Relaxed structures: Pm-3m CuAu3(100) on Fm-3m MgO(100)

5 cells of CuAu3(100) on 9 of MgO(100), with [02-1] along [011]; the film is strained by −0.7% and −0.7% in the plane and +1.3% along its normal. The learned potential PET-MAD placed the film on the substrate, for up to three pairs of terminations. DFT then relaxed up to 6 Å on each side of the interface, with the rest of the substrate held and the rest of the film rigid, and the same atoms of each slab alone.

The interface (45 Au, 15 Cu, 81 Mg and 81 O atoms), relaxed in r2SCAN+rVV10:
222
Lattice="8.8772 0 0 0 8.8772 0 0 0 43.2" pbc="T T F"
Mg 2.956 0 6.874
Mg 5.915 0 6.874
Mg 8.875 0 6.874
O 1.477 1.479 6.858
O 4.436 1.479 6.858
O 7.396 1.479 6.858
Mg 2.956 2.959 6.874
Mg 5.915 2.959 6.874
Mg 8.875 2.959 6.874
O 1.477 4.438 6.858
O 4.436 4.438 6.858
O 7.396 4.438 6.858
Mg 2.956 5.918 6.874
Mg 5.915 5.918 6.874
Mg 8.875 5.918 6.874
O 1.477 7.397 6.858
O 4.436 7.397 6.858
O 7.396 7.397 6.858
O 2.956 -0.001 8.981
O 5.915 -0.001 8.981
O 8.874 -0.001 8.981
Mg 1.477 1.479 8.962
Mg 4.436 1.479 8.962
Mg 7.395 1.479 8.962
O 2.956 2.958 8.981
O 5.915 2.958 8.981
O 8.874 2.958 8.981
Mg 1.477 4.439 8.962
Mg 4.436 4.439 8.962
Mg 7.395 4.439 8.962
O 2.956 5.918 8.981
O 5.915 5.918 8.981
O 8.874 5.918 8.981
Mg 1.477 7.397 8.962
Mg 4.436 7.397 8.962
Mg 7.395 7.397 8.962
Mg 2.957 0 11.056
Mg 5.916 0 11.056
Mg 8.875 0 11.056
O 1.478 1.479 11.074
O 4.437 1.479 11.074
O 7.396 1.479 11.074
Mg 2.957 2.959 11.056
Mg 5.916 2.959 11.056
Mg 8.875 2.959 11.056
O 1.478 4.438 11.074
O 4.437 4.438 11.074
O 7.396 4.438 11.074
Mg 2.957 5.918 11.056
Mg 5.916 5.918 11.056
Mg 8.875 5.918 11.056
O 1.478 7.397 11.074
O 4.437 7.397 11.074
O 7.396 7.397 11.074
O 0 0 13.157
O 2.959 0 13.157
O 5.918 0 13.157
Mg 1.48 1.48 13.157
Mg 4.439 1.48 13.157
Mg 7.398 1.48 13.157
O 0 2.959 13.157
O 2.959 2.959 13.157
O 5.918 2.959 13.157
Mg 1.48 4.439 13.157
Mg 4.439 4.439 13.157
Mg 7.398 4.439 13.157
O 0 5.918 13.157
O 2.959 5.918 13.157
O 5.918 5.918 13.157
Mg 1.48 7.398 13.157
Mg 4.439 7.398 13.157
Mg 7.398 7.398 13.157
Mg 0 0 15.249
Mg 2.959 0 15.249
Mg 5.918 0 15.249
O 1.48 1.48 15.249
O 4.439 1.48 15.249
O 7.398 1.48 15.249
Mg 0 2.959 15.249
Mg 2.959 2.959 15.249
Mg 5.918 2.959 15.249
O 1.48 4.439 15.249
O 4.439 4.439 15.249
O 7.398 4.439 15.249
Mg 0 5.918 15.249
Mg 2.959 5.918 15.249
Mg 5.918 5.918 15.249
O 1.48 7.398 15.249
O 4.439 7.398 15.249
O 7.398 7.398 15.249
O 0 0 17.341
O 2.959 0 17.341
O 5.918 0 17.341
Mg 1.48 1.48 17.341
Mg 4.439 1.48 17.341
Mg 7.398 1.48 17.341
O 0 2.959 17.341
O 2.959 2.959 17.341
O 5.918 2.959 17.341
Mg 1.48 4.439 17.341
Mg 4.439 4.439 17.341
Mg 7.398 4.439 17.341
O 0 5.918 17.341
O 2.959 5.918 17.341
O 5.918 5.918 17.341
Mg 1.48 7.398 17.341
Mg 4.439 7.398 17.341
Mg 7.398 7.398 17.341
Mg 2.962 0.001 19.442
Mg 5.917 0 19.446
Mg 8.872 0 19.443
O 1.478 1.482 19.439
O 4.444 1.482 19.444
O 7.39 1.482 19.443
Mg 2.962 2.959 19.441
Mg 5.917 2.959 19.443
Mg 8.872 2.959 19.441
O 1.48 4.436 19.439
O 4.444 4.437 19.442
O 7.391 4.436 19.444
Mg 2.963 5.919 19.442
Mg 5.918 5.918 19.445
Mg 8.873 5.918 19.443
O 1.479 7.398 19.439
O 4.444 7.398 19.444
O 7.392 7.397 19.444
O 2.964 0.004 21.523
O 8.857 0.01 21.539
Mg 1.475 1.475 21.528
Mg 7.391 1.476 21.542
O 2.979 2.971 21.54
O 8.854 2.95 21.539
Mg 1.483 4.445 21.527
Mg 4.44 4.443 21.538
Mg 7.395 4.44 21.55
O 2.979 5.908 21.539
O 8.871 5.914 21.525
Mg 1.48 7.399 21.531
O 5.926 0.011 21.564
Mg 4.437 1.478 21.552
O 5.914 2.961 21.589
O 5.908 5.904 21.566
Mg 4.438 7.399 21.552
Mg 7.398 7.395 21.554
Mg 2.932 0.006 23.648
O 1.464 1.489 23.566
O 4.438 1.485 23.646
Mg 2.913 2.941 23.641
Mg 0.043 2.977 23.632
O 1.49 4.434 23.569
O 7.388 4.431 23.646
Mg 0.03 5.917 23.648
O 1.485 7.399 23.573
O 4.427 7.398 23.631
O 7.412 7.394 23.634
Mg 5.904 2.959 23.721
Mg 5.943 5.948 23.702
Mg 2.931 5.955 23.665
Mg 0.03 8.841 23.665
Mg 5.889 8.845 23.696
O 7.383 1.471 23.812
O 4.436 4.449 23.845
Cu 7.625 1.614 25.823
Cu 4.133 4.356 25.876
Au 3.567 1.595 26.208
Au 8.032 4.264 26.169
Au 0.839 0.208 26.385
Au 1.848 5.567 26.352
Cu 8.38 6.817 26.424
Au 5.77 7.353 26.365
Cu 1.319 2.865 26.541
Cu 3.161 7.905 26.472
Au 5.816 2.887 27.263
Au 3.267 3.728 28.241
Au 4.909 0.302 28.346
Au 8.293 2.006 28.283
Au 6.657 5.476 28.309
Au 4.015 6.354 28.317
Au 7.533 8.251 28.369
Au 1.337 7.305 28.526
Au 2.22 1.156 28.618
Au 0.466 4.583 28.596
Au 0.37 0.243 30.438
Cu 6.63 1.066 30.38
Au 4.145 2.091 30.371
Au 7.39 3.684 30.361
Cu 4.912 4.691 30.353
Au 2.308 5.492 30.426
Cu 8.386 6.401 30.415
Au 5.758 7.303 30.381
Cu 3.155 8.203 30.416
Cu 1.326 2.875 30.472
Au 4.882 0.209 32.445
Au 2.219 1.097 32.445
Au 8.433 1.985 32.445
Au 5.769 2.873 32.445
Au 3.107 3.76 32.445
Au 0.443 4.648 32.445
Au 6.657 5.535 32.445
Au 3.994 6.424 32.445
Au 1.331 7.311 32.445
Au 7.545 8.199 32.445
Au 0.445 0.206 34.454
Cu 6.658 1.097 34.493
Au 3.996 1.982 34.454
Cu 1.332 2.873 34.493
Au 7.546 3.757 34.454
Cu 4.883 4.648 34.493
Au 2.22 5.533 34.454
Cu 8.434 6.423 34.493
Au 5.771 7.308 34.454
Cu 3.108 8.199 34.493
Au 4.886 0.204 36.459
Au 2.223 1.091 36.458
Au 8.437 1.979 36.459
Au 5.774 2.866 36.458
Au 3.111 3.754 36.459
Au 0.448 4.642 36.458
Au 6.662 5.53 36.459
Au 3.998 6.417 36.458
Au 1.335 7.305 36.459
Au 7.549 8.193 36.458

The strained slab of Pm-3m CuAu3(100) alone (45 Au and 15 Cu atoms), relaxed in r2SCAN+rVV10:
60
Lattice="8.8772 0 0 0 8.8772 0 0 0 24" pbc="T T F"
Au 0.37 0.199 6.926
Au 3.921 1.974 6.926
Au 7.472 3.75 6.926
Au 2.146 5.525 6.926
Au 5.697 7.301 6.926
Cu 6.584 1.087 7.118
Cu 1.258 2.862 7.118
Cu 4.809 4.638 7.118
Cu 8.36 6.413 7.118
Cu 3.034 8.189 7.118
Au 4.808 0.199 8.98
Au 2.145 1.087 8.98
Au 8.359 1.975 8.98
Au 5.696 2.862 8.98
Au 3.033 3.75 8.98
Au 0.37 4.638 8.98
Au 6.584 5.526 8.98
Au 3.921 6.413 8.98
Au 1.257 7.301 8.98
Au 7.471 8.189 8.98
Au 0.369 0.201 11.03
Cu 6.583 1.089 11.001
Au 3.92 1.976 11.03
Cu 1.257 2.864 11.001
Au 7.471 3.752 11.03
Cu 4.808 4.64 11.001
Au 2.144 5.527 11.03
Cu 8.358 6.415 11.001
Au 5.695 7.302 11.03
Cu 3.032 8.191 11.001
Au 4.807 0.201 13.058
Au 2.144 1.089 13.058
Au 8.358 1.977 13.058
Au 5.695 2.865 13.058
Au 3.032 3.752 13.058
Au 0.368 4.64 13.058
Au 6.583 5.527 13.058
Au 3.919 6.416 13.058
Au 1.256 7.303 13.058
Au 7.47 8.191 13.058
Au 0.37 0.198 15.066
Cu 6.584 1.089 15.105
Au 3.921 1.974 15.066
Cu 1.258 2.865 15.105
Au 7.472 3.749 15.066
Cu 4.808 4.64 15.105
Au 2.146 5.525 15.066
Cu 8.359 6.416 15.105
Au 5.696 7.3 15.066
Cu 3.033 8.191 15.105
Au 4.811 0.196 17.071
Au 2.148 1.083 17.071
Au 8.362 1.971 17.071
Au 5.699 2.859 17.071
Au 3.036 3.747 17.071
Au 0.373 4.634 17.071
Au 6.587 5.522 17.071
Au 3.924 6.41 17.071
Au 1.261 7.297 17.071
Au 7.475 8.185 17.071

The interface (45 Au, 15 Cu, 81 Mg and 81 O atoms), relaxed in r2SCAN+rVV10:
222
Lattice="8.8772 0 0 0 8.8772 0 0 0 43.2" pbc="T T F"
Mg 2.956 0 6.722
Mg 5.915 0 6.722
Mg 8.875 0 6.722
O 1.477 1.479 6.706
O 4.436 1.479 6.706
O 7.396 1.479 6.706
Mg 2.956 2.959 6.722
Mg 5.915 2.959 6.722
Mg 8.875 2.959 6.722
O 1.477 4.438 6.706
O 4.436 4.438 6.706
O 7.396 4.438 6.706
Mg 2.956 5.918 6.722
Mg 5.915 5.918 6.722
Mg 8.875 5.918 6.722
O 1.477 7.397 6.706
O 4.436 7.397 6.706
O 7.396 7.397 6.706
O 2.956 -0.001 8.829
O 5.915 -0.001 8.829
O 8.874 -0.001 8.829
Mg 1.477 1.479 8.81
Mg 4.436 1.479 8.81
Mg 7.395 1.479 8.81
O 2.956 2.958 8.829
O 5.915 2.958 8.829
O 8.874 2.958 8.829
Mg 1.477 4.439 8.81
Mg 4.436 4.439 8.81
Mg 7.395 4.439 8.81
O 2.956 5.918 8.829
O 5.915 5.918 8.829
O 8.874 5.918 8.829
Mg 1.477 7.397 8.81
Mg 4.436 7.397 8.81
Mg 7.395 7.397 8.81
Mg 2.957 0 10.905
Mg 5.916 0 10.905
Mg 8.875 0 10.905
O 1.478 1.479 10.922
O 4.437 1.479 10.922
O 7.396 1.479 10.922
Mg 2.957 2.959 10.905
Mg 5.916 2.959 10.905
Mg 8.875 2.959 10.905
O 1.478 4.438 10.922
O 4.437 4.438 10.922
O 7.396 4.438 10.922
Mg 2.957 5.918 10.905
Mg 5.916 5.918 10.905
Mg 8.875 5.918 10.905
O 1.478 7.397 10.922
O 4.437 7.397 10.922
O 7.396 7.397 10.922
O 0 0 13.005
O 2.959 0 13.005
O 5.918 0 13.005
Mg 1.48 1.48 13.005
Mg 4.439 1.48 13.005
Mg 7.398 1.48 13.005
O 0 2.959 13.005
O 2.959 2.959 13.005
O 5.918 2.959 13.005
Mg 1.48 4.439 13.005
Mg 4.439 4.439 13.005
Mg 7.398 4.439 13.005
O 0 5.918 13.005
O 2.959 5.918 13.005
O 5.918 5.918 13.005
Mg 1.48 7.398 13.005
Mg 4.439 7.398 13.005
Mg 7.398 7.398 13.005
Mg 0 0 15.097
Mg 2.959 0 15.097
Mg 5.918 0 15.097
O 1.48 1.48 15.097
O 4.439 1.48 15.097
O 7.398 1.48 15.097
Mg 0 2.959 15.097
Mg 2.959 2.959 15.097
Mg 5.918 2.959 15.097
O 1.48 4.439 15.097
O 4.439 4.439 15.097
O 7.398 4.439 15.097
Mg 0 5.918 15.097
Mg 2.959 5.918 15.097
Mg 5.918 5.918 15.097
O 1.48 7.398 15.097
O 4.439 7.398 15.097
O 7.398 7.398 15.097
O 0 0 17.189
O 2.959 0 17.189
O 5.918 0 17.189
Mg 1.48 1.48 17.189
Mg 4.439 1.48 17.189
Mg 7.398 1.48 17.189
O 0 2.959 17.189
O 2.959 2.959 17.189
O 5.918 2.959 17.189
Mg 1.48 4.439 17.189
Mg 4.439 4.439 17.189
Mg 7.398 4.439 17.189
O 0 5.918 17.189
O 2.959 5.918 17.189
O 5.918 5.918 17.189
Mg 1.48 7.398 17.189
Mg 4.439 7.398 17.189
Mg 7.398 7.398 17.189
Mg 0 0 19.291
Mg 2.958 -0.001 19.292
Mg 5.919 0.001 19.292
O 1.477 1.48 19.291
O 4.438 1.481 19.291
O 7.398 1.481 19.291
Mg 2.957 2.959 19.291
Mg 5.918 2.961 19.291
Mg 8.876 2.96 19.291
O 1.478 4.438 19.291
O 4.438 4.439 19.291
O 7.399 4.44 19.291
Mg 0.001 5.918 19.291
Mg 2.959 5.917 19.291
Mg 5.919 5.918 19.291
O 1.479 7.396 19.291
O 4.439 7.396 19.291
O 7.4 7.397 19.291
O 5.923 0.002 21.388
Mg 1.476 1.476 21.394
Mg 4.435 1.48 21.392
Mg 7.394 1.483 21.394
O 2.951 2.96 21.395
O 5.92 2.967 21.394
O 8.873 2.965 21.402
Mg 1.479 4.435 21.394
Mg 4.438 4.438 21.394
Mg 7.398 4.443 21.394
O 0.004 5.913 21.404
O 2.956 5.911 21.395
O 5.926 5.918 21.395
Mg 1.483 7.394 21.394
Mg 4.442 7.398 21.392
Mg 7.402 7.401 21.394
O 0 8.876 21.394
O 2.955 8.874 21.388
Mg 0.001 0.002 23.505
Mg 5.914 0.013 23.498
O 1.468 1.471 23.497
O 4.431 1.48 23.476
O 7.388 1.491 23.496
Mg 2.955 2.939 23.507
Mg 8.864 2.947 23.512
Mg 5.896 2.964 23.506
O 1.475 4.427 23.536
O 4.437 4.439 23.494
O 7.399 4.451 23.534
Mg 0.011 5.928 23.519
Mg 2.981 5.913 23.505
Mg 5.92 5.937 23.505
O 1.491 7.386 23.503
O 4.449 7.397 23.476
O 7.41 7.405 23.502
Mg 2.967 8.866 23.499
Au 1.318 4.043 26.206
Au 7.472 4.863 26.206
Au 0.424 1.341 26.292
Au 6.623 2.178 26.309
Au 3.984 3.118 26.335
Au 4.791 5.784 26.329
Au 2.13 6.74 26.294
Au 8.331 7.554 26.28
Au 3.075 0.494 26.397
Au 5.687 8.428 26.395
Cu 8.405 3.139 28.208
Cu 3.018 4.916 28.248
Au 7.532 0.451 28.323
Cu 4.854 1.364 28.311
Au 2.14 2.313 28.31
Au 5.769 4.008 28.304
Au 0.355 5.755 28.269
Cu 6.609 6.625 28.256
Au 3.899 7.53 28.346
Cu 1.249 8.451 28.273
Au 3.051 0.476 30.331
Au 6.612 2.229 30.347
Au 3.948 3.13 30.336
Au 4.823 5.777 30.348
Au 2.141 6.681 30.349
Au 8.37 7.55 30.343
Au 5.714 8.443 30.335
Au 0.397 1.352 30.352
Au 1.276 4.025 30.358
Au 7.494 4.892 30.356
Au 7.491 0.46 32.377
Cu 4.823 1.349 32.394
Au 2.164 2.236 32.377
Cu 8.374 3.125 32.394
Au 5.715 4.011 32.377
Cu 3.048 4.9 32.394
Au 0.389 5.787 32.377
Cu 6.599 6.676 32.394
Au 3.94 7.562 32.377
Cu 1.272 8.451 32.394
Au 3.053 0.458 34.413
Au 0.388 1.345 34.415
Au 6.604 2.233 34.413
Au 3.939 3.121 34.415
Au 1.278 4.009 34.413
Au 7.489 4.896 34.415
Au 4.828 5.784 34.413
Au 2.163 6.672 34.415
Au 8.379 7.56 34.413
Au 5.714 8.447 34.415
Cu 4.832 1.346 36.271
Cu 8.383 3.122 36.271
Cu 3.056 4.897 36.271
Cu 6.607 6.673 36.271
Cu 1.281 8.448 36.271
Au 7.495 0.456 36.499
Au 2.169 2.231 36.499
Au 5.72 4.007 36.499
Au 0.394 5.782 36.499
Au 3.944 7.558 36.499

The strained slab of Pm-3m CuAu3(100) alone (45 Au and 15 Cu atoms), relaxed in r2SCAN+rVV10:
60
Lattice="8.8772 0 0 0 8.8772 0 0 0 24" pbc="T T F"
Au 3.052 0.458 6.907
Au 0.389 1.346 6.906
Au 6.603 2.234 6.907
Au 3.94 3.121 6.906
Au 1.277 4.009 6.907
Au 7.491 4.897 6.907
Au 4.828 5.785 6.907
Au 2.164 6.672 6.906
Au 8.379 7.56 6.907
Au 5.715 8.447 6.906
Cu 4.827 1.347 8.843
Cu 8.378 3.123 8.843
Cu 3.051 4.898 8.843
Cu 6.602 6.674 8.843
Cu 1.276 8.449 8.843
Au 7.49 0.459 8.898
Au 2.164 2.234 8.898
Au 5.715 4.01 8.898
Au 0.388 5.785 8.898
Au 3.939 7.561 8.898
Au 3.05 0.46 10.92
Au 0.387 1.349 10.92
Au 6.601 2.236 10.92
Au 3.938 3.124 10.92
Au 1.275 4.011 10.92
Au 7.489 4.9 10.92
Au 4.826 5.787 10.92
Au 2.163 6.675 10.92
Au 8.377 7.562 10.92
Au 5.714 8.451 10.92
Au 7.49 0.462 12.95
Au 2.163 2.237 12.95
Au 5.714 4.013 12.95
Au 0.388 5.788 12.95
Au 3.939 7.564 12.95
Cu 4.822 1.351 12.966
Cu 8.373 3.126 12.966
Cu 3.047 4.902 12.966
Cu 6.598 6.677 12.966
Cu 1.272 8.453 12.966
Au 3.052 0.459 14.986
Au 0.387 1.347 14.988
Au 6.603 2.235 14.986
Au 3.938 3.122 14.988
Au 1.277 4.01 14.986
Au 7.488 4.898 14.988
Au 4.827 5.786 14.986
Au 2.162 6.673 14.988
Au 8.378 7.561 14.986
Au 5.713 8.448 14.988
Cu 4.831 1.348 16.843
Cu 8.382 3.123 16.843
Cu 3.055 4.899 16.843
Cu 6.606 6.674 16.843
Cu 1.28 8.45 16.843
Au 7.494 0.457 17.072
Au 2.168 2.233 17.072
Au 5.719 4.008 17.072
Au 0.393 5.784 17.072
Au 3.943 7.559 17.072
